Relaxed structures from a DFT study of N on Se's site beside a vacancy of Se across the layer in free-standing monolayer 2H-MoSe2

They can include metastable forms and reference structures, such as a clean host or a free molecule. Learned potentials proposed many of the starting structures, and made any amorphous part.

A slab (Mo36NSe70, charge -1, net moment 2 μB), relaxed in r2SCAN+rVV10:
107
Lattice="19.822 0 0 -9.911 17.1663 0 0 0 19" pbc="T T F"
Se 3.246 1.917 7.828
Se 6.594 1.905 7.831
Se 9.911 1.905 7.835
Se 13.228 1.905 7.831
Se 16.576 1.916 7.828
Se -1.632 4.713 7.828
Se 1.632 4.713 7.828
Se 4.942 4.76 7.842
Se 8.255 4.764 7.832
Se 11.567 4.764 7.832
Se 14.88 4.759 7.843
Se -3.296 7.618 7.83
Se 0 7.61 7.84
Se 3.296 7.618 7.83
Se 6.603 7.627 7.832
Se 9.911 7.628 7.834
Se 13.22 7.626 7.832
Se -4.955 10.49 7.835
Se -1.651 10.485 7.833
Se 1.651 10.485 7.833
Se 4.955 10.49 7.835
Se 8.258 10.495 7.832
Se 11.564 10.495 7.832
Se -6.613 13.363 7.831
Se -3.307 13.354 7.833
Se 0 13.351 7.834
Se 3.307 13.354 7.833
Se 6.613 13.362 7.83
Se 9.911 13.366 7.843
Se -4.972 16.221 7.84
Se -1.656 16.213 7.833
Se 1.656 16.213 7.833
Se 4.972 16.221 7.84
Se -8.297 16.256 7.829
Se 8.297 16.256 7.829
Mo 0 0.018 9.517
Mo 3.28 0.013 9.493
Mo 6.603 0.002 9.49
Mo 13.219 0.002 9.49
Mo 16.542 0.013 9.493
Mo 4.941 2.846 9.489
Mo 14.881 2.846 9.489
Mo -1.636 2.851 9.516
Mo 1.636 2.852 9.517
Mo 8.252 2.857 9.488
Mo 11.571 2.857 9.488
Mo -3.284 5.715 9.489
Mo 0 5.694 9.492
Mo 3.285 5.716 9.489
Mo 6.605 5.719 9.488
Mo 9.911 5.717 9.487
Mo 13.218 5.719 9.488
Mo -4.949 8.577 9.488
Mo -1.652 8.577 9.49
Mo 1.653 8.577 9.49
Mo 4.949 8.577 9.488
Mo 8.256 8.584 9.487
Mo 11.566 8.584 9.487
Mo -3.301 11.445 9.488
Mo 0 11.441 9.489
Mo 3.302 11.445 9.488
Mo 9.911 11.446 9.488
Mo -6.608 11.452 9.488
Mo 6.608 11.451 9.488
Mo -8.255 14.323 9.489
Mo -4.961 14.307 9.49
Mo -1.654 14.305 9.489
Mo 1.654 14.305 9.489
Mo 4.961 14.307 9.49
Mo 8.254 14.323 9.489
Mo 0 17.163 9.488
N 0 1.907 9.982
Se 6.596 1.906 11.149
Se 9.911 1.906 11.142
Se 13.226 1.906 11.148
Se 4.945 4.762 11.136
Se 8.256 4.765 11.143
Se 11.566 4.765 11.144
Se 14.877 4.761 11.137
Se -3.298 7.619 11.148
Se 0 7.612 11.142
Se 3.298 7.619 11.149
Se 6.604 7.627 11.143
Se 9.911 7.628 11.14
Se 13.219 7.627 11.143
Se -4.955 10.49 11.142
Se -1.651 10.486 11.145
Se 1.651 10.486 11.145
Se 4.955 10.49 11.142
Se 8.259 10.493 11.143
Se 11.564 10.493 11.143
Se -6.613 13.36 11.149
Se -3.307 13.353 11.145
Se 0 13.351 11.143
Se 3.306 13.353 11.145
Se 6.612 13.36 11.149
Se 9.911 13.362 11.137
Se -4.97 16.22 11.142
Se -1.655 16.213 11.145
Se 1.655 16.213 11.145
Se 4.97 16.22 11.142
Se 3.267 1.906 11.172
Se 16.555 1.906 11.172
Se -1.632 4.736 11.172
Se 1.633 4.737 11.172
Se -8.277 16.244 11.172
Se 8.277 16.244 11.172

A slab (Mo36NSe70, charge -1), relaxed in r2SCAN+rVV10:
107
Lattice="19.822 0 0 -9.911 17.1663 0 0 0 19" pbc="T T F"
Se 6.595 1.912 7.842
Se 9.908 1.903 7.832
Se 13.216 1.894 7.816
Se 16.542 1.861 7.78
Se -1.607 4.656 7.839
Se 8.26 4.767 7.835
Se 11.57 4.762 7.821
Se 14.89 4.753 7.818
Se -3.283 7.598 7.822
Se 0.011 7.588 7.844
Se 3.302 7.613 7.842
Se 6.607 7.629 7.835
Se 9.915 7.632 7.824
Se 13.226 7.626 7.816
Se -4.955 10.491 7.823
Se -1.651 10.476 7.828
Se 1.648 10.474 7.835
Se 4.951 10.488 7.832
Se 8.258 10.499 7.82
Se 11.565 10.502 7.816
Se -0.008 13.346 7.833
Se 3.295 13.345 7.831
Se -6.624 13.385 7.822
Se -3.315 13.358 7.828
Se 6.598 13.359 7.816
Se 9.911 13.38 7.817
Se -4.984 16.241 7.844
Se -1.666 16.216 7.835
Se 1.643 16.206 7.831
Se 4.946 16.207 7.83
Se -8.332 16.31 7.841
Se 8.233 16.259 7.781
Se 3.244 1.952 7.868
Se 1.662 4.688 7.87
Se 4.954 4.766 7.863
Mo 19.717 0.106 9.447
Mo 18.202 2.721 9.449
Mo 3.286 0.044 9.508
Mo 6.599 0.006 9.498
Mo 16.515 -0.002 9.482
Mo 14.879 2.837 9.46
Mo 4.961 2.86 9.516
Mo 8.262 2.86 9.493
Mo 11.573 2.855 9.48
Mo -3.271 5.681 9.476
Mo 0.028 5.681 9.506
Mo 3.306 5.724 9.516
Mo 6.619 5.728 9.498
Mo 9.922 5.722 9.481
Mo 13.228 5.714 9.47
Mo -4.942 8.569 9.473
Mo -1.647 8.563 9.484
Mo 1.654 8.57 9.497
Mo 4.956 8.584 9.492
Mo 8.265 8.592 9.481
Mo 11.573 8.589 9.472
Mo -3.305 11.442 9.479
Mo -0.005 11.435 9.486
Mo 3.298 11.44 9.488
Mo -6.612 11.462 9.473
Mo 6.608 11.455 9.48
Mo 9.911 11.46 9.47
Mo -4.969 14.318 9.484
Mo -1.661 14.304 9.487
Mo 1.645 14.3 9.489
Mo 4.949 14.302 9.484
Mo 8.247 14.329 9.46
Mo -8.278 14.355 9.476
Mo -0.005 17.162 9.489
Mo 3.298 17.161 9.484
Mo 1.686 2.876 9.625
N 0.057 1.945 10.057
Se 9.921 1.906 11.141
Se 13.23 1.904 11.136
Se 16.564 1.916 11.13
Se -1.611 4.67 11.139
Se 14.886 4.748 11.117
Se 8.276 4.772 11.146
Se 11.58 4.766 11.132
Se -3.292 7.592 11.131
Se -0.004 7.603 11.148
Se 6.619 7.641 11.146
Se 9.923 7.636 11.131
Se 13.226 7.624 11.126
Se -4.96 10.487 11.126
Se -1.659 10.476 11.137
Se 1.646 10.484 11.146
Se 4.96 10.498 11.141
Se 8.266 10.506 11.132
Se 11.564 10.503 11.126
Se -0.01 13.345 11.142
Se 3.299 13.348 11.144
Se -6.634 13.38 11.131
Se -3.318 13.35 11.137
Se 6.614 13.367 11.135
Se 9.903 13.379 11.116
Se -4.977 16.22 11.149
Se -1.659 16.209 11.147
Se 1.648 16.209 11.144
Se 4.953 16.21 11.142
Se -8.324 16.298 11.138
Se 8.292 16.25 11.128
Se 3.32 1.902 11.22
Se 6.619 1.908 11.162
Se 1.654 4.781 11.219
Se 4.972 4.777 11.164
Se 3.31 7.636 11.161

A slab (Mo36NSe70, charge -1, net moment 2 μB), relaxed in HSE06:
107
Lattice="19.6876 0 0 -9.8438 17.05 0 0 0 19" pbc="T T F"
Se 3.228 1.905 7.836
Se 6.55 1.894 7.836
Se 9.844 1.894 7.84
Se 13.138 1.894 7.836
Se 16.46 1.905 7.835
Se -1.624 4.684 7.835
Se 1.624 4.684 7.835
Se 4.909 4.729 7.849
Se 8.2 4.733 7.837
Se 11.488 4.733 7.837
Se 14.779 4.729 7.849
Se -3.275 7.567 7.836
Se 0 7.561 7.844
Se 3.275 7.567 7.836
Se 6.559 7.576 7.837
Se 9.844 7.577 7.839
Se 13.129 7.576 7.837
Se -4.921 10.42 7.84
Se -1.64 10.415 7.837
Se 1.64 10.415 7.837
Se 4.921 10.42 7.84
Se 8.203 10.424 7.837
Se 11.485 10.424 7.837
Se -6.568 13.272 7.836
Se -3.285 13.264 7.837
Se 0 13.261 7.838
Se 3.285 13.263 7.837
Se 6.568 13.272 7.836
Se 9.844 13.275 7.849
Se -8.24 16.143 7.836
Se -4.936 16.111 7.844
Se -1.645 16.104 7.837
Se 1.644 16.104 7.837
Se 4.936 16.111 7.844
Se 8.24 16.143 7.836
Mo 0 0.021 9.52
Mo 3.262 0.011 9.491
Mo 6.559 0.003 9.488
Mo 13.128 0.003 9.488
Mo 16.426 0.011 9.491
Mo -1.623 2.832 9.519
Mo 1.623 2.832 9.519
Mo 4.909 2.829 9.489
Mo 8.196 2.839 9.486
Mo 11.491 2.839 9.486
Mo 14.778 2.829 9.489
Mo -3.264 5.679 9.489
Mo 0 5.66 9.49
Mo 3.264 5.679 9.488
Mo 6.561 5.682 9.486
Mo 9.844 5.679 9.485
Mo 13.127 5.682 9.487
Mo -4.916 8.52 9.486
Mo -1.642 8.521 9.487
Mo 1.642 8.52 9.487
Mo 4.916 8.52 9.486
Mo 8.2 8.527 9.485
Mo 11.488 8.527 9.486
Mo -6.564 11.374 9.486
Mo -3.279 11.368 9.486
Mo 0 11.364 9.485
Mo 3.279 11.368 9.486
Mo 6.564 11.374 9.486
Mo 9.844 11.368 9.487
Mo -8.199 14.225 9.489
Mo -4.926 14.21 9.488
Mo -1.642 14.209 9.486
Mo 1.642 14.209 9.486
Mo 4.926 14.209 9.487
Mo 8.199 14.225 9.489
Mo 0 17.047 9.486
N 0 1.894 10.005
Se 6.553 1.893 11.139
Se 9.844 1.893 11.132
Se 13.135 1.893 11.139
Se 4.913 4.731 11.128
Se 8.201 4.734 11.135
Se 11.487 4.733 11.135
Se 14.775 4.731 11.128
Se -3.276 7.57 11.139
Se 0 7.564 11.132
Se 3.276 7.57 11.139
Se 6.559 7.577 11.135
Se 9.844 7.577 11.131
Se 13.129 7.576 11.135
Se -4.921 10.42 11.132
Se -1.64 10.417 11.135
Se 1.64 10.417 11.135
Se 4.921 10.42 11.132
Se 8.202 10.422 11.135
Se 11.485 10.422 11.135
Se -6.566 13.269 11.139
Se -3.283 13.263 11.135
Se 0 13.261 11.133
Se 3.283 13.263 11.135
Se 6.566 13.269 11.139
Se 9.844 13.271 11.128
Se -4.934 16.109 11.133
Se -1.643 16.103 11.135
Se 1.643 16.103 11.135
Se 4.934 16.109 11.133
Se 3.251 1.892 11.165
Se 16.437 1.891 11.165
Se -1.623 4.711 11.165
Se 1.623 4.711 11.165
Se -8.216 16.13 11.165
Se 8.216 16.13 11.165

A slab (Mo36NSe70, charge -1), relaxed in HSE06:
107
Lattice="19.6876 0 0 -9.8438 17.05 0 0 0 19" pbc="T T F"
Se 6.543 1.894 7.847
Se 9.842 1.893 7.846
Se 13.138 1.893 7.839
Se 16.453 1.896 7.821
Se -1.62 4.696 7.819
Se 1.629 4.687 7.832
Se 4.913 4.727 7.85
Se 8.203 4.73 7.841
Se 11.492 4.731 7.841
Se 14.783 4.725 7.85
Se -3.275 7.568 7.837
Se 0.001 7.565 7.84
Se 3.277 7.572 7.829
Se 6.562 7.574 7.836
Se 9.848 7.574 7.841
Se 13.133 7.573 7.841
Se -4.923 10.421 7.845
Se -1.643 10.419 7.839
Se 1.637 10.419 7.834
Se 4.921 10.42 7.835
Se 8.206 10.421 7.836
Se 11.489 10.421 7.841
Se -6.573 13.277 7.847
Se -3.291 13.268 7.846
Se -0.005 13.265 7.841
Se 3.281 13.265 7.835
Se 6.566 13.268 7.83
Se -1.651 16.107 7.846
Se 1.641 16.106 7.839
Se 4.936 16.108 7.842
Se 8.242 16.138 7.836
Se 3.214 1.909 7.855
Se 9.847 13.271 7.85
Se -4.947 16.117 7.86
Se -8.251 16.153 7.856
Mo -0.014 0.032 9.537
Mo 3.256 0.013 9.514
Mo 6.553 0.005 9.5
Mo 13.129 0.002 9.488
Mo 16.433 0.006 9.483
Mo -1.631 2.838 9.48
Mo 1.606 2.839 9.532
Mo 4.902 2.834 9.499
Mo 8.195 2.839 9.493
Mo 11.493 2.837 9.49
Mo 14.786 2.824 9.488
Mo -3.256 5.676 9.487
Mo 0.007 5.658 9.48
Mo 3.27 5.687 9.483
Mo 6.563 5.682 9.488
Mo 9.847 5.677 9.489
Mo 13.133 5.679 9.49
Mo -4.914 8.519 9.49
Mo -1.641 8.521 9.486
Mo 1.644 8.523 9.482
Mo 4.918 8.521 9.482
Mo 8.202 8.525 9.485
Mo 11.491 8.524 9.489
Mo -6.565 11.374 9.493
Mo -3.281 11.369 9.491
Mo -0.001 11.366 9.486
Mo 3.279 11.368 9.482
Mo 6.564 11.371 9.482
Mo 9.845 11.365 9.488
Mo -8.207 14.227 9.499
Mo -4.931 14.213 9.5
Mo -1.646 14.211 9.492
Mo 1.641 14.21 9.486
Mo 4.926 14.207 9.483
Mo 8.195 14.215 9.485
Mo -0.002 17.048 9.491
N 0.021 1.882 10.026
Se 6.549 1.898 11.147
Se 9.845 1.894 11.137
Se 13.141 1.89 11.14
Se 4.913 4.739 11.131
Se 8.202 4.735 11.139
Se 11.492 4.732 11.138
Se 14.785 4.725 11.128
Se -3.27 7.566 11.139
Se 0.003 7.561 11.125
Se 3.278 7.576 11.136
Se 6.56 7.578 11.133
Se 9.845 7.576 11.133
Se 13.132 7.573 11.138
Se -4.921 10.418 11.137
Se -1.639 10.416 11.136
Se 1.641 10.417 11.132
Se 4.921 10.42 11.128
Se 8.201 10.42 11.133
Se 11.485 10.419 11.139
Se -6.573 13.27 11.148
Se -3.285 13.263 11.143
Se 0 13.261 11.135
Se 3.284 13.262 11.132
Se 6.563 13.264 11.137
Se 9.837 13.264 11.132
Se -4.936 16.11 11.15
Se -1.644 16.105 11.143
Se 1.645 16.103 11.137
Se 4.938 16.108 11.127
Se 3.244 1.897 11.181
Se 16.455 1.886 11.161
Se -1.61 4.7 11.159
Se 1.634 4.717 11.154
Se -8.224 16.13 11.181
Se 8.217 16.116 11.156

A slab (Mo36NSe70, charge -2, net moment 3 μB), relaxed in r2SCAN+rVV10:
107
Lattice="19.822 0 0 -9.911 17.1663 0 0 0 19" pbc="T T F"
Se 3.257 1.911 7.829
Se 6.594 1.908 7.845
Se 9.913 1.904 7.848
Se 13.228 1.899 7.84
Se 16.572 1.9 7.82
Se -1.619 4.724 7.82
Se 1.655 4.768 7.82
Se 8.26 4.764 7.846
Se 11.574 4.761 7.846
Se -3.29 7.62 7.84
Se 3.302 7.646 7.833
Se 6.606 7.63 7.847
Se 9.916 7.626 7.849
Se 13.226 7.622 7.846
Se -4.953 10.489 7.849
Se -1.652 10.489 7.843
Se 1.647 10.494 7.843
Se 4.949 10.493 7.845
Se 8.257 10.49 7.847
Se 11.567 10.491 7.846
Se 6.591 13.343 7.832
Se -6.615 13.362 7.845
Se -3.307 13.353 7.845
Se -0.005 13.353 7.845
Se 3.297 13.353 7.843
Se -4.966 16.218 7.848
Se -1.655 16.213 7.845
Se 1.652 16.211 7.843
Se 8.259 16.209 7.819
Se -8.286 16.25 7.828
Se 4.946 4.772 7.856
Se 14.891 4.753 7.859
Se 0.002 7.62 7.852
Se 9.902 13.357 7.857
Se 4.963 16.213 7.852
Mo 3.297 0.003 9.5
Mo 6.606 -0.002 9.501
Mo 16.534 0.005 9.499
N 0.054 1.873 9.513
Mo 14.884 2.831 9.499
Mo 1.666 2.926 9.501
Mo 4.946 2.859 9.501
Mo 8.255 2.855 9.501
Mo 11.576 2.852 9.5
Mo 18.169 2.859 9.498
Mo -3.269 5.719 9.5
Mo 0.003 5.704 9.499
Mo 6.61 5.723 9.501
Mo 9.918 5.714 9.501
Mo 13.226 5.715 9.5
Mo 3.303 5.765 9.5
Mo -4.942 8.574 9.5
Mo -1.651 8.585 9.5
Mo 1.658 8.59 9.5
Mo 4.948 8.589 9.501
Mo 8.26 8.582 9.501
Mo 11.572 8.58 9.501
Mo -6.606 11.449 9.501
Mo -3.299 11.445 9.501
Mo -0.004 11.446 9.5
Mo 3.296 11.448 9.5
Mo 6.597 11.446 9.501
Mo 9.911 11.441 9.501
Mo -8.263 14.314 9.501
Mo -4.956 14.306 9.501
Mo -1.654 14.305 9.501
Mo 1.647 14.306 9.5
Mo 4.951 14.295 9.5
Mo 8.22 14.284 9.5
Mo 9.86 17.117 9.501
Mo 0.001 17.16 9.5
Mo 3.301 17.163 9.5
Se 4.946 4.773 11.145
Se 14.892 4.753 11.14
Se 0.002 7.62 11.148
Se 9.901 13.357 11.144
Se 4.964 16.214 11.148
Se 3.257 1.911 11.172
Se 6.594 1.908 11.156
Se 9.913 1.904 11.152
Se 13.229 1.899 11.16
Se 16.573 1.9 11.178
Se -1.618 4.723 11.178
Se 1.654 4.769 11.181
Se 8.26 4.764 11.155
Se 11.574 4.761 11.155
Se -3.29 7.619 11.16
Se 3.302 7.646 11.168
Se 6.606 7.63 11.154
Se 9.916 7.626 11.152
Se 13.226 7.622 11.155
Se -4.953 10.488 11.152
Se -1.651 10.489 11.157
Se 1.647 10.494 11.157
Se 4.949 10.493 11.156
Se 8.257 10.491 11.154
Se 11.567 10.491 11.155
Se 6.591 13.343 11.168
Se -6.615 13.362 11.156
Se -3.307 13.353 11.157
Se -0.004 13.353 11.156
Se 3.297 13.353 11.157
Se -8.286 16.25 11.173
Se -4.967 16.218 11.153
Se -1.655 16.213 11.156
Se 1.652 16.211 11.157
Se 8.258 16.209 11.181

A slab (Mo36NSe70, charge -2, net moment 1 μB), relaxed in r2SCAN+rVV10:
107
Lattice="19.822 0 0 -9.911 17.1663 0 0 0 19" pbc="T T F"
Se 3.241 1.933 7.839
Se 6.594 1.905 7.83
Se 9.91 1.904 7.828
Se 13.225 1.898 7.821
Se 16.57 1.894 7.81
Se -1.619 4.689 7.831
Se 1.642 4.696 7.842
Se 4.943 4.761 7.849
Se 8.256 4.766 7.829
Se 11.572 4.763 7.824
Se 14.891 4.752 7.833
Se -3.287 7.61 7.824
Se 0.005 7.603 7.836
Se 3.295 7.617 7.83
Se 6.604 7.628 7.829
Se 9.914 7.631 7.826
Se 13.225 7.625 7.823
Se -4.954 10.491 7.827
Se -1.651 10.483 7.824
Se 1.649 10.482 7.827
Se 4.952 10.49 7.828
Se 8.259 10.5 7.824
Se 11.565 10.501 7.823
Se -0.004 13.348 7.826
Se 3.3 13.35 7.824
Se -6.617 13.376 7.825
Se -3.309 13.355 7.824
Se 6.604 13.364 7.821
Se 9.91 13.38 7.833
Se -4.975 16.229 7.837
Se -1.66 16.213 7.826
Se 1.649 16.208 7.824
Se 4.959 16.214 7.83
Se -8.315 16.285 7.837
Se 8.275 16.261 7.81
Mo 3.293 0.03 9.493
Mo 6.605 0 9.487
Mo 16.52 -0.001 9.486
Mo 19.776 0.049 9.502
Mo 14.878 2.84 9.476
Mo 18.189 2.807 9.499
Mo 4.95 2.85 9.495
Mo 8.257 2.857 9.483
Mo 11.572 2.854 9.479
Mo -3.277 5.703 9.481
Mo 0.017 5.695 9.492
Mo 3.291 5.721 9.496
Mo 6.609 5.723 9.488
Mo 9.917 5.719 9.479
Mo 13.225 5.716 9.477
Mo -4.944 8.575 9.478
Mo -1.647 8.576 9.483
Mo 1.651 8.579 9.487
Mo 4.951 8.582 9.484
Mo 8.26 8.589 9.479
Mo 11.571 8.587 9.477
Mo -3.301 11.445 9.478
Mo -0.002 11.44 9.481
Mo 3.298 11.444 9.481
Mo -6.608 11.458 9.478
Mo 6.606 11.454 9.479
Mo 9.911 11.456 9.478
Mo -8.264 14.339 9.482
Mo -4.959 14.312 9.483
Mo -1.656 14.304 9.481
Mo 1.648 14.302 9.481
Mo 4.949 14.304 9.482
Mo 8.247 14.323 9.477
Mo -0.002 17.16 9.481
Mo 3.3 17.16 9.482
Mo 1.667 2.863 9.562
N 0.018 1.919 10.036
Se 6.606 1.906 11.147
Se 9.915 1.904 11.134
Se 13.226 1.9 11.138
Se 4.954 4.767 11.143
Se 8.264 4.766 11.137
Se 11.573 4.764 11.133
Se 14.885 4.753 11.125
Se -3.291 7.609 11.137
Se 0 7.611 11.139
Se 3.301 7.627 11.147
Se 6.608 7.634 11.138
Se 9.916 7.632 11.13
Se 13.224 7.626 11.131
Se -4.955 10.491 11.129
Se -1.653 10.485 11.136
Se 1.648 10.488 11.139
Se 4.955 10.494 11.134
Se 8.261 10.501 11.133
Se 11.565 10.499 11.131
Se -0.004 13.348 11.136
Se 3.299 13.35 11.138
Se -6.619 13.373 11.137
Se -3.308 13.352 11.136
Se 6.607 13.363 11.139
Se 9.907 13.373 11.126
Se -4.97 16.221 11.14
Se -1.655 16.21 11.139
Se 1.649 16.208 11.138
Se 4.956 16.212 11.14
Se 3.293 1.899 11.19
Se 16.547 1.897 11.161
Se -1.616 4.72 11.163
Se 1.638 4.758 11.188
Se 8.264 16.24 11.162
Se -8.285 16.27 11.161

A slab (Mo36NSe70, charge -2, net moment 1 μB), relaxed in HSE06:
107
Lattice="19.6876 0 0 -9.8438 17.05 0 0 0 19" pbc="T T F"
Se 3.23 1.884 7.821
Se 6.551 1.887 7.825
Se 9.845 1.891 7.83
Se 13.139 1.894 7.832
Se 16.464 1.921 7.838
Se -1.635 4.67 7.84
Se 1.609 4.652 7.84
Se 4.899 4.721 7.838
Se 8.195 4.731 7.827
Se 11.487 4.733 7.831
Se -3.275 7.564 7.832
Se -0.005 7.552 7.836
Se 3.267 7.555 7.827
Se 6.553 7.573 7.826
Se 9.841 7.579 7.829
Se 13.128 7.576 7.831
Se -4.919 10.419 7.83
Se -1.638 10.411 7.826
Se 1.641 10.411 7.824
Se 4.922 10.419 7.828
Se 8.202 10.428 7.826
Se 11.485 10.428 7.827
Se -6.562 13.273 7.824
Se -3.278 13.259 7.825
Se 0.004 13.258 7.825
Se 3.288 13.264 7.825
Se 6.576 13.285 7.827
Se 9.844 13.287 7.838
Se -8.22 16.149 7.821
Se -4.925 16.103 7.832
Se -1.638 16.099 7.825
Se 1.649 16.103 7.826
Se 4.941 16.119 7.836
Se 8.262 16.174 7.844
Se 14.778 4.729 7.851
Mo 13.127 0.001 9.479
Mo 16.416 0.031 9.485
Mo 0.044 0.062 9.509
Mo 1.611 2.779 9.507
Mo 4.913 2.824 9.475
Mo 8.196 2.835 9.475
Mo 11.487 2.838 9.478
Mo 14.771 2.831 9.491
Mo -3.27 5.683 9.492
Mo -0.02 5.658 9.484
Mo 3.257 5.665 9.481
Mo 6.554 5.678 9.474
Mo 9.839 5.68 9.475
Mo 13.122 5.684 9.482
Mo -4.917 8.523 9.478
Mo -1.641 8.521 9.479
Mo 1.638 8.517 9.476
Mo 4.911 8.517 9.473
Mo 8.196 8.528 9.473
Mo 11.484 8.53 9.475
Mo -6.561 11.375 9.475
Mo -3.275 11.366 9.475
Mo 0.003 11.363 9.473
Mo 3.279 11.367 9.472
Mo 6.564 11.379 9.473
Mo 9.843 11.375 9.474
Mo -8.192 14.222 9.475
Mo -4.916 14.206 9.477
Mo -1.636 14.205 9.474
Mo 1.645 14.207 9.473
Mo 4.927 14.214 9.476
Mo 8.208 14.237 9.481
Mo -6.56 17.047 9.483
Mo -3.277 17.044 9.477
Mo 0.003 17.044 9.474
Mo 18.036 2.844 9.552
N -0.011 1.9 10.101
Se 6.554 1.887 11.127
Se 9.841 1.89 11.121
Se 13.126 1.891 11.134
Se 4.906 4.723 11.116
Se 8.194 4.731 11.121
Se 11.48 4.734 11.126
Se 14.768 4.734 11.129
Se -3.278 7.577 11.134
Se 0 7.559 11.123
Se 3.269 7.56 11.126
Se 6.554 7.575 11.12
Se 9.839 7.58 11.119
Se 13.125 7.581 11.126
Se -4.92 10.422 11.121
Se -1.636 10.416 11.124
Se 1.642 10.414 11.121
Se 4.921 10.42 11.117
Se 8.201 10.427 11.12
Se 11.484 10.428 11.121
Se -6.561 13.27 11.127
Se -3.276 13.259 11.124
Se 0.005 13.257 11.121
Se 3.286 13.262 11.121
Se 6.572 13.28 11.126
Se 9.847 13.28 11.117
Se -4.92 16.101 11.128
Se -1.637 16.098 11.124
Se 1.645 16.099 11.124
Se 4.937 16.111 11.124
Se 3.258 1.884 11.155
Se 16.414 1.886 11.179
Se -1.629 4.73 11.178
Se 1.605 4.693 11.156
Se -8.205 16.126 11.155
Se 8.223 16.156 11.155

A slab (Mo36NSe70, charge -2, net moment 3 μB), relaxed in HSE06:
107
Lattice="19.6876 0 0 -9.8438 17.05 0 0 0 19" pbc="T T F"
Se 3.234 1.897 7.838
Se 13.141 1.887 7.849
Se 16.463 1.882 7.831
Se -1.603 4.694 7.831
Se 1.65 4.765 7.818
Se -3.268 7.567 7.849
Se 3.282 7.605 7.838
Se -1.642 10.421 7.849
Se 1.634 10.427 7.849
Se 6.539 13.246 7.838
Se 3.271 13.262 7.849
Se -8.229 16.14 7.837
Se -4.922 16.102 7.846
Se 1.638 16.102 7.849
Se 8.183 16.079 7.817
Se 6.547 1.897 7.853
Se 9.846 1.893 7.855
Se 4.913 4.744 7.863
Se 8.205 4.732 7.853
Se 11.497 4.729 7.853
Se 14.794 4.719 7.867
Se 0.002 7.578 7.858
Se 6.562 7.58 7.853
Se 9.85 7.573 7.855
Se 13.137 7.569 7.853
Se -4.92 10.417 7.855
Se 4.914 10.423 7.85
Se 8.201 10.418 7.853
Se 11.488 10.418 7.853
Se -6.573 13.272 7.852
Se -3.285 13.261 7.851
Se -0.006 13.264 7.851
Se 9.832 13.263 7.863
Se -1.643 16.105 7.851
Se 4.923 16.101 7.858
Mo 6.562 -0.002 9.5
N 0.091 1.839 9.498
Mo -1.623 2.832 9.501
Mo 4.911 2.845 9.5
Mo 8.2 2.838 9.5
Mo 11.498 2.834 9.5
Mo 14.788 2.812 9.5
Mo 1.655 2.94 9.499
Mo -3.246 5.679 9.5
Mo 0.007 5.68 9.5
Mo 3.286 5.739 9.5
Mo 6.567 5.686 9.5
Mo 9.852 5.676 9.5
Mo 13.137 5.675 9.5
Mo -4.91 8.516 9.5
Mo -1.641 8.531 9.5
Mo 1.647 8.539 9.5
Mo 4.917 8.536 9.5
Mo 8.204 8.523 9.5
Mo 11.494 8.521 9.5
Mo -6.562 11.37 9.5
Mo -3.278 11.368 9.5
Mo -0.005 11.371 9.5
Mo 3.272 11.372 9.5
Mo 6.55 11.365 9.5
Mo 9.843 11.36 9.5
Mo -4.921 14.208 9.5
Mo -1.644 14.21 9.5
Mo 1.634 14.21 9.5
Mo 4.913 14.195 9.5
Mo 8.157 14.176 9.5
Mo 11.476 14.214 9.5
Mo -6.546 17.039 9.499
Mo 0 17.046 9.5
Mo 3.276 17.046 9.5
Mo 6.569 17.044 9.5
Mo 9.767 16.985 9.499
Se 6.546 1.897 11.147
Se 9.846 1.893 11.145
Se 4.913 4.744 11.137
Se 8.205 4.732 11.147
Se 11.497 4.729 11.148
Se 14.794 4.719 11.134
Se 0.002 7.578 11.142
Se 6.562 7.58 11.147
Se 9.85 7.573 11.145
Se 13.137 7.57 11.148
Se -4.92 10.417 11.145
Se 4.914 10.423 11.15
Se 8.201 10.418 11.147
Se 11.488 10.418 11.147
Se -6.573 13.272 11.147
Se -3.285 13.262 11.149
Se -0.006 13.264 11.149
Se 9.832 13.264 11.137
Se -1.643 16.105 11.149
Se 4.923 16.1 11.143
Se 3.234 1.897 11.161
Se 13.141 1.887 11.152
Se 16.463 1.882 11.17
Se -1.603 4.695 11.17
Se 1.65 4.764 11.182
Se -3.268 7.567 11.152
Se 3.282 7.605 11.162
Se -1.642 10.421 11.151
Se 1.634 10.427 11.151
Se 6.539 13.246 11.162
Se 3.271 13.262 11.151
Se -8.228 16.14 11.162
Se -4.923 16.102 11.153
Se 1.638 16.102 11.151
Se 8.184 16.079 11.183
